Relaxed structures: P63mc MgTe(11-20) on Fm-3m CaO(100)

1 cell of MgTe(11-20) on 5 of CaO(100), with [1-100] along [01-3]; the film is strained by +1.9% and −3.9% in the plane and +1.2% along its normal. The learned potential PET-MAD placed the film on the substrate, for up to three pairs of terminations. DFT then relaxed up to 6 Å on each side of the interface, with the rest of the substrate held and the rest of the film rigid, and the same atoms of each slab alone.

The interface (40 Ca, 16 Mg, 40 O and 16 Te atoms), relaxed in r2SCAN+rVV10:
112
Lattice="3.3892 6.7783 0 -6.7783 3.3892 0 0 0 50.4" pbc="T T F"
Ca -1.694 1.692 7.382
O -3.39 3.386 7.413
O -0.001 3.386 7.413
Ca -5.083 5.081 7.382
Ca -1.694 5.081 7.382
Ca 1.696 5.081 7.382
O -3.39 6.775 7.413
O -0.001 6.775 7.413
O 3.389 6.775 7.413
Ca -1.694 8.47 7.382
Ca -6.778 3.388 9.748
Ca -3.389 3.388 9.748
Ca 0.001 3.388 9.748
Ca -3.389 6.777 9.748
Ca 0.001 6.777 9.748
O -1.695 1.694 9.758
O -5.085 5.084 9.758
O -1.695 5.084 9.758
O 1.694 5.084 9.758
O -1.695 8.473 9.758
O 0 0 12.14
Ca -1.695 1.695 12.14
O -3.389 3.389 12.14
O 0 3.389 12.14
Ca -5.084 5.084 12.14
Ca -1.695 5.084 12.14
Ca 1.695 5.084 12.14
O -3.389 6.778 12.14
O 0 6.778 12.14
Ca -1.695 8.473 12.14
Ca 0 0 14.536
O -1.695 1.695 14.536
Ca -3.389 3.389 14.536
Ca 0 3.389 14.536
O -5.084 5.084 14.536
O -1.695 5.084 14.536
O 1.695 5.084 14.536
Ca -3.389 6.778 14.536
Ca 0 6.778 14.536
O -1.695 8.473 14.536
O 0 0 16.933
Ca -1.695 1.695 16.933
O -3.389 3.389 16.933
O 0 3.389 16.933
Ca -5.084 5.084 16.933
Ca -1.695 5.084 16.933
Ca 1.695 5.084 16.933
O -3.389 6.778 16.933
O 0 6.778 16.933
Ca -1.695 8.473 16.933
Ca 0 0 19.329
O -1.695 1.695 19.329
Ca -3.389 3.389 19.329
Ca 0 3.389 19.329
O -5.084 5.084 19.329
O -1.695 5.084 19.329
O 1.695 5.084 19.329
Ca -3.389 6.778 19.329
Ca 0 6.778 19.329
O -1.695 8.473 19.329
Ca -1.696 1.702 21.735
O -3.397 3.343 21.75
O -6.772 3.39 21.732
O -0.032 3.368 21.698
Ca -5.086 5.087 21.704
Ca -1.689 5.097 21.719
Ca 1.697 5.086 21.67
O -3.361 6.787 21.71
Ca -1.7 8.458 21.73
O 0 6.841 21.765
O 1.696 5.053 23.841
O -5.128 5.086 23.951
O -1.672 5.108 23.971
Ca -3.373 3.491 24.145
Ca 0.065 3.452 24.082
Ca 3.37 6.779 24.116
Ca -3.465 6.728 24.151
Ca 0.012 6.663 24.228
O -1.624 1.772 24.43
O -1.773 8.394 24.527
Mg -1.559 1.801 26.509
Mg -1.998 8.608 26.558
Te 2.012 5.878 26.908
Te -3.468 3.658 27.111
Te 0.158 2.705 28.808
Te -1.867 6.96 28.905
Mg 0.471 5.442 29.163
Mg -4.017 5.226 29.268
Mg -1.115 2.174 31.261
Mg -2.236 8.414 31.288
Te -3.591 3.511 31.386
Te 1.981 6.183 31.358
Te 0.25 2.858 33.637
Mg -4.004 5.029 33.636
Mg 0.521 5.609 33.637
Te -1.969 6.894 33.636
Mg -1.174 2.22 35.943
Te -3.664 3.505 35.942
Te 1.945 6.247 35.943
Mg -2.309 8.418 35.942
Te 0.25 2.858 38.249
Mg -4.004 5.029 38.248
Mg 0.521 5.609 38.249
Te -1.969 6.894 38.248
Te 1.954 6.219 40.547
Mg -1.118 2.212 40.629
Te -3.635 3.52 40.551
Mg -2.269 8.38 40.627
Mg 0.004 5.379 42.331
Mg -4.128 5.589 42.329
Te 0.098 2.769 43.044
Te -1.985 7.079 43.049

The strained slab of P63mc MgTe(11-20) alone (16 Mg and 16 Te atoms), relaxed in r2SCAN+rVV10:
32
Lattice="3.3892 6.7783 0 -6.7783 3.3892 0 0 0 30.24" pbc="T T F"
Te -3.714 3.711 6.858
Te 1.754 6.176 6.862
Mg -1.739 2.002 7.595
Mg -2.472 9.011 7.596
Mg -3.997 5.036 9.265
Mg 0.521 5.603 9.264
Te 0.209 2.834 9.386
Te -1.972 6.949 9.379
Te -3.675 3.545 11.638
Te 1.905 6.234 11.639
Mg -1.211 2.216 11.701
Mg -2.33 8.451 11.701
Te 0.242 2.862 13.971
Mg -4.012 5.033 13.97
Mg 0.513 5.613 13.971
Te -1.977 6.899 13.97
Mg -1.182 2.224 16.276
Te -3.672 3.509 16.275
Te 1.937 6.251 16.276
Mg -2.317 8.422 16.275
Te 0.242 2.862 18.582
Mg -4.012 5.033 18.581
Mg 0.513 5.613 18.582
Te -1.977 6.899 18.581
Te -3.643 3.525 20.884
Te 1.946 6.223 20.88
Mg -1.126 2.216 20.962
Mg -2.276 8.385 20.96
Mg -0.004 5.383 22.665
Mg -4.136 5.593 22.662
Te 0.09 2.774 23.378
Te -1.992 7.083 23.382
